Relaxed structures: F-43m ScNiSb(100) on I4/mmm Sr2TiO4(001)

4 cells of ScNiSb(100) on 5 of Sr2TiO4(001), with [01-1] along [2-10]; the film is strained by +1.2% and +1.2% in the plane and −0.5% along its normal. The learned potential PET-MAD placed the film on the substrate, for up to three pairs of terminations. DFT then relaxed up to 6 Å on each side of the interface, with the rest of the substrate held and the rest of the film rigid, and the same atoms of each slab alone.

The interface (32 Ni, 60 O, 32 Sb, 32 Sc, 30 Sr and 15 Ti atoms), relaxed in r2SCAN+rVV10:
201
Lattice="3.8813 7.7626 0 -7.7626 3.8813 0 0 0 56" pbc="T T F"
O -3.888 3.88 6.969
O -0.007 3.88 6.969
O -3.888 7.762 6.969
O -0.007 7.762 6.969
O 3.874 7.762 6.969
Sr -1.936 1.946 7.135
Sr -5.817 5.828 7.135
Sr -1.936 5.828 7.135
Sr 1.946 5.828 7.135
Sr -1.936 9.709 7.135
Ti 0.002 0.004 8.909
O -3.884 1.941 8.921
O -0.003 1.942 8.921
O -5.825 3.882 8.922
Ti -3.879 3.885 8.909
O -1.944 3.882 8.922
Ti 0.002 3.885 8.909
O 1.937 3.883 8.922
O -3.884 5.823 8.921
O -0.003 5.823 8.921
Ti -3.879 7.767 8.909
O -1.944 7.764 8.922
Ti 0.002 7.767 8.909
O 1.937 7.764 8.922
O -3.884 9.704 8.921
Sr -1.939 1.944 10.767
Sr -5.82 5.825 10.767
Sr -1.939 5.825 10.767
Sr 1.942 5.825 10.767
Sr -1.939 9.706 10.767
O -3.886 3.882 10.922
O -0.005 3.882 10.922
O -3.886 7.764 10.922
O -0.005 7.763 10.922
O 3.876 7.763 10.922
O -1.941 1.941 13.235
O -5.822 5.822 13.235
O -1.941 5.822 13.235
O 1.941 5.822 13.235
O -1.941 9.703 13.235
Sr 0 0 13.394
Sr -3.881 3.881 13.394
Sr 0 3.881 13.394
Sr -3.881 7.763 13.394
Sr 0 7.763 13.394
O -3.881 1.941 15.225
Ti -1.941 1.941 15.225
O 0 1.941 15.225
O -5.822 3.881 15.225
O -1.941 3.881 15.225
O 1.941 3.881 15.225
Ti -5.822 5.822 15.225
O -3.881 5.822 15.225
Ti -1.941 5.822 15.225
O 0 5.822 15.225
Ti 1.941 5.822 15.225
O -1.941 7.763 15.225
O 1.941 7.763 15.225
O -3.881 9.703 15.225
Ti -1.941 9.703 15.225
Sr 0 0 17.055
Sr -3.881 3.881 17.055
Sr 0 3.881 17.055
Sr -3.881 7.763 17.055
Sr 0 7.763 17.055
O -1.941 1.941 17.214
O -5.822 5.822 17.214
O -1.941 5.822 17.214
O 1.941 5.822 17.214
O -1.941 9.703 17.214
O -3.947 3.899 19.486
O 0.071 3.864 19.486
O 0.003 7.763 19.489
O -3.891 7.801 19.569
O -3.868 11.606 19.569
Sr -1.962 1.949 19.669
Sr -5.821 5.822 19.688
Sr -1.916 5.813 19.669
Sr 1.907 5.828 19.685
Sr -1.903 9.699 19.685
O -1.938 3.881 21.403
O 0.011 5.83 21.447
O -0.006 9.695 21.449
O 0.008 1.932 21.527
Ti -7.757 3.881 21.492
Ti -3.902 3.879 21.515
Ti 0.024 3.884 21.515
O -3.884 5.832 21.527
Ti -3.882 7.765 21.491
O -1.958 7.756 21.538
Ti 0.002 7.762 21.544
O 1.963 7.769 21.539
O -5.839 3.881 21.568
O -5.8 7.764 21.57
O -3.879 9.704 21.639
Sr -1.961 2.035 23.243
Sr -1.917 5.727 23.244
O -3.805 3.797 23.387
O -0.072 3.968 23.387
Sr -5.818 5.824 23.441
Sr 1.919 5.874 23.412
O 0.003 7.761 23.423
Sr -1.915 9.652 23.412
O 0.006 0.065 23.635
O -3.878 7.701 23.637
Ni -0.535 0.637 25.348
Ni -3.32 7.14 25.349
Sb 0.008 2.864 26.701
Sb -3.858 4.913 26.703
Sb 1.951 6.798 26.802
Sb -1.921 8.744 26.801
Sc -2.897 1.939 26.901
Sc -6.664 3.849 26.91
Sc -0.954 5.841 26.899
Sc -4.949 7.811 26.91
Ni -1.924 3.889 28.316
Ni -5.806 5.83 28.385
Ni 0.016 7.771 28.354
Ni -3.865 9.712 28.397
Sc 0.014 2.909 29.808
Sc -3.862 4.871 29.808
Sc 1.964 6.803 29.835
Sc -1.932 8.74 29.835
Sb -2.898 1.954 29.852
Sb -6.768 3.887 29.869
Sb -0.95 5.825 29.851
Sb -4.843 7.773 29.869
Ni -0.954 0.979 31.346
Ni -4.835 2.919 31.346
Ni 0.987 4.86 31.346
Ni -2.894 6.801 31.346
Sc -2.894 1.949 32.854
Sb 0.017 2.919 32.854
Sc -6.776 3.89 32.854
Sb -3.865 4.86 32.854
Sc -0.954 5.83 32.854
Sb 1.957 6.801 32.854
Sc -4.835 7.771 32.854
Sb -1.924 8.741 32.854
Ni -1.924 3.89 34.363
Ni -5.805 5.83 34.363
Ni 0.017 7.771 34.363
Ni -3.865 9.712 34.363
Sb -2.894 1.949 35.871
Sc 0.017 2.919 35.871
Sb -6.776 3.89 35.871
Sc -3.865 4.86 35.871
Sb -0.954 5.83 35.871
Sc 1.957 6.801 35.871
Sb -4.835 7.771 35.871
Sc -1.924 8.741 35.871
Ni -0.954 0.979 37.38
Ni -4.835 2.919 37.38
Ni 0.987 4.86 37.38
Ni -2.894 6.801 37.38
Sc -2.894 1.949 38.888
Sb 0.017 2.919 38.888
Sc -6.776 3.89 38.888
Sb -3.865 4.86 38.888
Sc -0.954 5.83 38.888
Sb 1.957 6.801 38.888
Sc -4.835 7.771 38.888
Sb -1.924 8.741 38.888
Ni -1.924 3.89 40.397
Ni -5.805 5.83 40.397
Ni 0.017 7.771 40.397
Ni -3.865 9.712 40.397
Sb -2.894 1.949 41.905
Sc 0.017 2.919 41.905
Sb -6.776 3.89 41.905
Sc -3.865 4.86 41.905
Sb -0.954 5.83 41.905
Sc 1.957 6.801 41.905
Sb -4.835 7.771 41.905
Sc -1.924 8.741 41.905
Ni -0.954 0.979 43.414
Ni -4.835 2.919 43.414
Ni 0.987 4.86 43.414
Ni -2.894 6.801 43.414
Sc -2.891 1.954 44.92
Sb 0.02 2.917 44.887
Sc -6.771 3.891 44.921
Sb -3.86 4.865 44.886
Sc -0.949 5.831 44.921
Sb 1.962 6.805 44.886
Sc -4.832 7.776 44.92
Sb -1.921 8.739 44.887
Ni -1.918 3.894 46.378
Ni -5.8 5.834 46.378
Ni 0.022 7.775 46.378
Ni -3.859 9.716 46.378
Sc -3.848 4.879 47.848
Sc 1.974 6.819 47.848
Sc 0.017 2.909 47.853
Sc -1.924 8.731 47.853
Sb -2.829 1.925 47.985
Sb -6.827 3.925 47.985
Sb -1.005 5.866 47.985
Sb -4.77 7.747 47.985
Ni -4.832 2.923 49.049
Ni 0.99 4.864 49.049

The strained slab of F-43m ScNiSb(100) alone (32 Ni, 32 Sb and 32 Sc atoms), relaxed in r2SCAN+rVV10:
96
Lattice="3.8813 7.7626 0 -7.7626 3.8813 0 0 0 38.4" pbc="T T F"
Ni -0.945 0.98 7.554
Ni -2.886 6.802 7.554
Sb 0.053 2.982 8.585
Sb -3.889 4.802 8.585
Sb 1.933 6.743 8.585
Sb -1.887 8.804 8.585
Sc -2.909 1.963 8.713
Sc -6.749 3.883 8.712
Sc -0.927 5.823 8.712
Sc -4.85 7.785 8.713
Ni -1.917 3.892 10.192
Ni -5.798 5.833 10.193
Ni 0.024 7.774 10.193
Ni -3.858 9.714 10.193
Sc 0.02 2.913 11.647
Sc -3.852 4.872 11.647
Sc 1.97 6.813 11.647
Sc -1.921 8.735 11.647
Sb -2.89 1.954 11.679
Sb -6.763 3.89 11.679
Sb -0.941 5.831 11.679
Sb -4.831 7.776 11.679
Ni -0.945 0.982 13.167
Ni -4.826 2.923 13.167
Ni 0.996 4.864 13.167
Ni -2.885 6.804 13.167
Sc -2.885 1.953 14.676
Sb 0.026 2.923 14.676
Sc -6.766 3.893 14.676
Sb -3.856 4.864 14.676
Sc -0.945 5.834 14.676
Sb 1.966 6.804 14.676
Sc -4.826 7.775 14.676
Sb -1.915 8.745 14.676
Ni -1.915 3.893 16.184
Ni -5.796 5.834 16.184
Ni 0.026 7.775 16.184
Ni -3.856 9.715 16.184
Sb -2.885 1.953 17.693
Sc 0.026 2.923 17.693
Sb -6.766 3.893 17.693
Sc -3.856 4.864 17.693
Sb -0.945 5.834 17.693
Sc 1.966 6.804 17.693
Sb -4.826 7.775 17.693
Sc -1.915 8.745 17.693
Ni -0.945 0.982 19.201
Ni -4.826 2.923 19.201
Ni 0.996 4.864 19.201
Ni -2.885 6.804 19.201
Sc -2.885 1.953 20.71
Sb 0.026 2.923 20.71
Sc -6.766 3.893 20.71
Sb -3.856 4.864 20.71
Sc -0.945 5.834 20.71
Sb 1.966 6.804 20.71
Sc -4.826 7.775 20.71
Sb -1.915 8.745 20.71
Ni -1.915 3.893 22.218
Ni -5.796 5.834 22.218
Ni 0.026 7.775 22.218
Ni -3.856 9.715 22.218
Sb -2.885 1.953 23.727
Sc 0.026 2.923 23.727
Sb -6.766 3.893 23.727
Sc -3.856 4.864 23.727
Sb -0.945 5.834 23.727
Sc 1.966 6.804 23.727
Sb -4.826 7.775 23.727
Sc -1.915 8.745 23.727
Ni -0.945 0.982 25.235
Ni -4.826 2.923 25.235
Ni 0.996 4.864 25.235
Ni -2.885 6.804 25.235
Sc -2.882 1.957 26.742
Sb 0.029 2.92 26.709
Sc -6.762 3.894 26.743
Sb -3.851 4.868 26.708
Sc -0.94 5.835 26.743
Sb 1.971 6.809 26.708
Sc -4.823 7.779 26.742
Sb -1.912 8.742 26.709
Ni -1.909 3.897 28.2
Ni -5.791 5.838 28.2
Ni 0.031 7.778 28.2
Ni -3.85 9.719 28.2
Sc 0.026 2.913 29.675
Sc -3.839 4.882 29.67
Sc 1.983 6.823 29.67
Sc -1.915 8.735 29.675
Sb -2.82 1.929 29.807
Sb -6.818 3.929 29.806
Sb -0.996 5.87 29.806
Sb -4.761 7.75 29.807
Ni -4.823 2.927 30.871
Ni 0.999 4.868 30.871
